Relaxed crystal structures

Ba3SrMg4F16 (Cm), relaxed in r2SCAN:
{"group": "Cm", "cell": {"a": 18.437, "b": 4.078, "c": 11.54, "beta": 128.23}, "sites": [["Ba", "2a", 0, 0, 0], ["Ba", "2a", 0.0045, 0, 0.5017], ["Ba", "2a", 0.2978, 0, 0.0508], ["Sr", "2a", 0.3107, 0, 0.5657], ["Mg", "2a", 0.5651, 0, 0.7959], ["Mg", "2a", 0.5645, 0, 0.2948], ["Mg", "2a", 0.7357, 0, 0.2246], ["Mg", "2a", 0.7368, 0, 0.7118], ["F", "2a", 0.0662, 0, 0.2939], ["F", "2a", 0.0724, 0, 0.7984], ["F", "2a", 0.2303, 0, 0.212], ["F", "2a", 0.2334, 0, 0.6995], ["F", "2a", 0.4524, 0, 0.5863], ["F", "2a", 0.4513, 0, 0.0855], ["F", "2a", 0.4791, 0, 0.8396], ["F", "2a", 0.482, 0, 0.3459], ["F", "2a", 0.6193, 0, 0.1908], ["F", "2a", 0.6258, 0, 0.6991], ["F", "2a", 0.6745, 0, 0.0031], ["F", "2a", 0.676, 0, 0.4977], ["F", "2a", 0.8095, 0, 0.4383], ["F", "2a", 0.8153, 0, 0.9257], ["F", "2a", 0.846, 0, 0.2355], ["F", "2a", 0.8474, 0, 0.7217]]}

BaMn3FeF11 (R3c), relaxed in r2SCAN:
{"group": "R3c", "cell": {"a": 6.51, "c": 37.575}, "sites": [["Ba", "6a", 0, 0, 0.168], ["Fe", "6a", 0, 0, -0.0116], ["Mn", "18b", 0.3712, -0.0008, 0.2392], ["F", "18b", 0.7553, -0.0032, 0.2309], ["F", "6a", 0, 0, 0.0895], ["F", "6a", 0, 0, 0.3998], ["F", "18b", 0.4367, 0.0617, 0.2939], ["F", "18b", 0.3649, 0.9299, 0.1842]]}

BaMn3FeF11 (R3c), relaxed in HSE06:
{"group": "R3c", "cell": {"a": 6.542, "c": 38.065}, "sites": [["Ba", "6a", 0, 0, 0.168], ["Fe", "6a", 0, 0, -0.0121], ["Mn", "18b", 0.3696, -0.0006, 0.2388], ["F", "18b", 0.7569, -0.0028, 0.23], ["F", "6a", 0, 0, 0.0887], ["F", "6a", 0, 0, 0.4], ["F", "18b", 0.4394, 0.0637, 0.2941], ["F", "18b", 0.3614, 0.9254, 0.1833]]}

BaAgNiMn3F11 (R3c), relaxed in r2SCAN:
{"group": "R3c", "cell": {"a": 6.484, "c": 37.377}, "sites": [["Ba", "6a", 0, 0, 0.1672], ["Ag", "6a", 0, 0, 0.3198], ["Ni", "6a", 0, 0, -0.0125], ["Mn", "18b", 0.3729, -0.0021, 0.2387], ["F", "18b", 0.7516, -0.0052, 0.2308], ["F", "6a", 0, 0, 0.0905], ["F", "6a", 0, 0, 0.396], ["F", "18b", 0.3995, 0.0579, 0.2943], ["F", "18b", 0.3703, 0.949, 0.1822]]}

BaMn3FeF11 (P63), relaxed in r2SCAN:
{"group": "P6_3", "cell": {"a": 6.414, "c": 12.497}, "sites": [["Ba", "2b", "1/3", "2/3", 0], ["Mn", "6c", 0.0357, 0.3322, 0.7196], ["Fe", "2b", "1/3", "2/3", 0.4628], ["F", "2a", 0, 0, 0.2672], ["F", "2b", "1/3", "2/3", 0.7674], ["F", "6c", 0.0621, 0.6289, 0.3786], ["F", "6c", 0.0823, 0.4044, 0.1805], ["F", "6c", 0.1017, 0.3991, 0.552]]}

BaMn3RuF11 (P63), relaxed in r2SCAN:
{"group": "P6_3", "cell": {"a": 6.419, "c": 12.665}, "sites": [["Ba", "2b", "1/3", "2/3", 0], ["Mn", "6c", 0.0341, 0.3321, 0.7182], ["Ru", "2b", "1/3", "2/3", 0.4637], ["F", "2a", 0, 0, 0.2622], ["F", "2b", "1/3", "2/3", 0.7627], ["F", "6c", 0.0531, 0.6258, 0.3779], ["F", "6c", 0.0824, 0.4076, 0.1794], ["F", "6c", 0.0947, 0.3842, 0.5501]]}

BaMn4F11 (P21), relaxed in r2SCAN:
{"group": "P2_1", "cell": {"a": 6.503, "b": 12.44, "c": 6.434, "beta": 120.97}, "sites": [["Ba", "2a", 0.6571, 0, 0.3289], ["Mn", "2a", 0.3326, 0.7214, 0.0371], ["Mn", "2a", 0.6892, 0.7216, 0.6702], ["Mn", "2a", 0.962, 0.7198, 0.2987], ["Mn", "2a", 0.6754, 0.4652, 0.3408], ["F", "2a", 0.0039, 0.2614, 0.0055], ["F", "2a", 0.6754, 0.7659, 0.3496], ["F", "2a", 0.6343, 0.3785, 0.044], ["F", "2a", 0.4462, 0.3785, 0.3691], ["F", "2a", 0.9402, 0.3801, 0.5765], ["F", "2a", 0.3987, 0.1868, 0.0659], ["F", "2a", 0.6809, 0.1835, 0.5973], ["F", "2a", 0.8953, 0.1798, 0.3209], ["F", "2a", 0.4125, 0.5543, 0.1136], ["F", "2a", 0.7114, 0.5593, 0.6308], ["F", "2a", 0.8997, 0.5519, 0.3018]]}

BaMn2Cr2F12 (P-4m2), relaxed in r2SCAN:
{"group": "P-4m2", "cell": {"a": 5.636, "c": 8.158}, "sites": [["Ba", "1a", 0, 0, 0], ["Mn", "2g", 0, 0.5, 0.2753], ["Cr", "2g", 0, 0.5, 0.7516], ["F", "2g", 0, 0.5, 0.5211], ["F", "2g", 0, 0.5, 0.9921], ["F", "8l", 0.2336, 0.2512, 0.7614]]}

BaMn2Cr2F12 (Pn-3m), relaxed in r2SCAN:
{"group": "Pn-3m", "origin": 2, "cell": {"a": 8.035}, "sites": [["Ba", "2a", 0.25, 0.25, 0.25], ["Cr", "4b", 0, 0, 0], ["Mn", "4c", 0.5, 0.5, 0.5], ["F", "24k", 0.0079, 0.0079, 0.2398]]}

BaMn2Cr2F12 (R3m), relaxed in r2SCAN:
{"group": "R3m", "cell": {"a": 5.71, "c": 27.528}, "sites": [["Ba", "3a", 0, 0, 0], ["Mn", "3a", 0, 0, 0.13], ["Mn", "3a", 0, 0, 0.6169], ["Cr", "3a", 0, 0, 0.3763], ["Cr", "3a", 0, 0, 0.8715], ["F", "9b", 0.1585, 0.8415, 0.8341], ["F", "9b", 0.16, 0.84, 0.3337], ["F", "9b", 0.1675, 0.8325, 0.078], ["F", "9b", 0.1815, 0.8185, 0.584]]}

BaMn3FeF11 (P63), relaxed in PBE0:
{"group": "P6_3", "cell": {"a": 6.448, "c": 12.644}, "sites": [["Ba", "2b", "1/3", "2/3", 0], ["Mn", "6c", 0.033, 0.3331, 0.7191], ["Fe", "2b", "1/3", "2/3", 0.4628], ["F", "2a", 0, 0, 0.2629], ["F", "2b", "1/3", "2/3", 0.7665], ["F", "6c", 0.0637, 0.6273, 0.38], ["F", "6c", 0.0842, 0.4065, 0.1791], ["F", "6c", 0.1019, 0.403, 0.5501]]}

BaMn3FeF11 (C2), relaxed in r2SCAN:
{"group": "C2", "cell": {"a": 6.314, "b": 11.492, "c": 12.7, "beta": 90.03}, "sites": [["Ba", "2a", 0, 0, 0], ["Ba", "2b", 0, 0.3148, 0.5], ["Mn", "4c", 0.1515, 0.4891, 0.2471], ["Mn", "4c", 0.1724, 0.826, 0.2505], ["Mn", "4c", 0.2027, 0.1668, 0.244], ["Fe", "2a", 0, 0.3237, 0], ["Fe", "2b", 0, 0.9929, 0.5], ["F", "4c", 0.0133, 0.2995, 0.7053], ["F", "4c", 0.048, 0.6604, 0.279], ["F", "4c", 0.0782, 0.0753, 0.8012], ["F", "4c", 0.122, 0.4495, 0.0829], ["F", "4c", 0.1255, 0.1151, 0.4136], ["F", "4c", 0.1329, 0.8731, 0.4125], ["F", "4c", 0.1441, 0.8436, 0.7746], ["F", "4c", 0.1496, 0.2041, 0.0789], ["F", "4c", 0.1897, 0.4939, 0.7688], ["F", "4c", 0.2447, 0.8258, 0.0891], ["F", "4c", 0.2462, 0.4786, 0.4096]]}

BaMn3FeF11 (R3), relaxed in r2SCAN:
{"group": "R3", "cell": {"a": 6.181, "c": 20.466}, "sites": [["Ba", "3a", 0, 0, 0.839], ["Fe", "3a", 0, 0, 0.1054], ["Mn", "9b", 0.5312, 0.5355, -0.0133], ["F", "9b", 0.8129, 0.1438, 0.0478], ["F", "9b", 0.1368, 0.8065, 0.9367], ["F", "9b", 0.2033, 0.9103, 0.1511], ["F", "3a", 0, 0, 0.3729], ["F", "3a", 0, 0, 0.6061]]}
